Relaxed structures: Fm-3m Cu(111) on Pm-3m TiRu(111)

3 cells of Cu(111) on 1 of TiRu(111), with [11-2] along [10-1]; the film is strained by −0.9% and −0.9% in the plane and +0.6% along its normal. The learned potential PET-MAD placed the film on the substrate, for up to three pairs of terminations. DFT then relaxed up to 6 Å on each side of the interface, with the rest of the substrate held and the rest of the film rigid, and the same atoms of each slab alone.

The interface (Cu18Ru7Ti7), relaxed in r2SCAN+rVV10:
32
Lattice="4.3326 0 0 -2.1663 3.7521 0 0 0 38.4" pbc="T T F"
Ti 0 2.5 7.534
Ru 2.166 1.249 8.386
Ti 0 0.001 9.08
Ru -0.001 2.501 10.035
Ti 2.166 1.251 10.891
Ru -2.166 3.752 11.8
Ti 0 2.501 12.683
Ru 2.166 1.251 13.568
Ti -0.002 0.004 14.479
Ru -0.006 2.509 15.31
Ti 2.162 1.259 16.221
Ru 4.324 0.012 17.026
Ti 0.005 2.505 18.056
Ru 2.128 1.292 18.634
Cu -1.075 3.415 20.467
Cu 3.333 0.921 20.728
Cu 1.071 2.217 20.697
Cu 0.411 0.943 22.738
Cu 2.566 2.218 22.707
Cu 0.383 3.461 22.732
Cu 1.842 0.963 24.791
Cu -0.329 2.212 24.779
Cu 1.842 3.459 24.781
Cu 3.287 0.967 26.846
Cu 1.121 2.217 26.846
Cu -1.045 3.468 26.846
Cu 0.396 0.96 28.889
Cu 2.562 2.211 28.889
Cu 0.396 3.461 28.889
Cu 1.84 0.96 30.931
Cu -0.326 2.211 30.931
Cu 1.84 3.462 30.931

The strained slab of Fm-3m Cu(111) alone (Cu18), relaxed in r2SCAN+rVV10:
18
Lattice="4.3326 0 0 -2.1663 3.7521 0 0 0 24" pbc="T T F"
Cu 3.269 0.961 6.865
Cu 1.102 2.212 6.865
Cu -1.064 3.463 6.865
Cu 0.386 0.972 8.909
Cu 2.552 2.222 8.909
Cu 0.386 3.473 8.909
Cu 1.832 0.974 10.963
Cu -0.334 2.224 10.963
Cu 1.832 3.475 10.963
Cu 3.282 0.981 13.021
Cu 1.116 2.232 13.021
Cu -1.05 3.483 13.021
Cu 0.39 0.975 15.064
Cu 2.557 2.225 15.064
Cu 0.39 3.476 15.064
Cu 1.835 0.975 17.106
Cu -0.331 2.226 17.106
Cu 1.835 3.477 17.106

The interface (Cu18Ru7Ti7), relaxed in r2SCAN+rVV10:
32
Lattice="4.3326 0 0 -2.1663 3.7521 0 0 0 38.4" pbc="T T F"
Ru 2.169 1.251 7.577
Ti 2.166 3.748 8.196
Ru -0.001 2.502 9.137
Ti 2.166 1.249 9.912
Ru 2.166 3.751 10.852
Ti 0 2.501 11.709
Ru 2.166 1.251 12.616
Ti 0 0 13.5
Ru 0 2.504 14.373
Ti 2.168 1.258 15.25
Ru -0.001 0.006 16.127
Ti 0 2.505 17.057
Ru 2.169 1.268 17.881
Ti 4.327 0.007 18.614
Cu 0.02 3.453 20.283
Cu 2.202 2.152 20.563
Cu 0.042 1.017 20.785
Cu 1.441 3.451 22.637
Cu 1.486 0.969 22.699
Cu -0.715 2.27 22.683
Cu 2.912 0.979 24.726
Cu 0.741 2.232 24.729
Cu -1.435 3.483 24.744
Cu 0.019 0.987 26.797
Cu 2.185 2.238 26.797
Cu 0.019 3.488 26.797
Cu 1.46 0.98 28.84
Cu -0.707 2.231 28.84
Cu 1.46 3.482 28.84
Cu 2.904 0.981 30.882
Cu 0.738 2.231 30.882
Cu -1.428 3.482 30.882
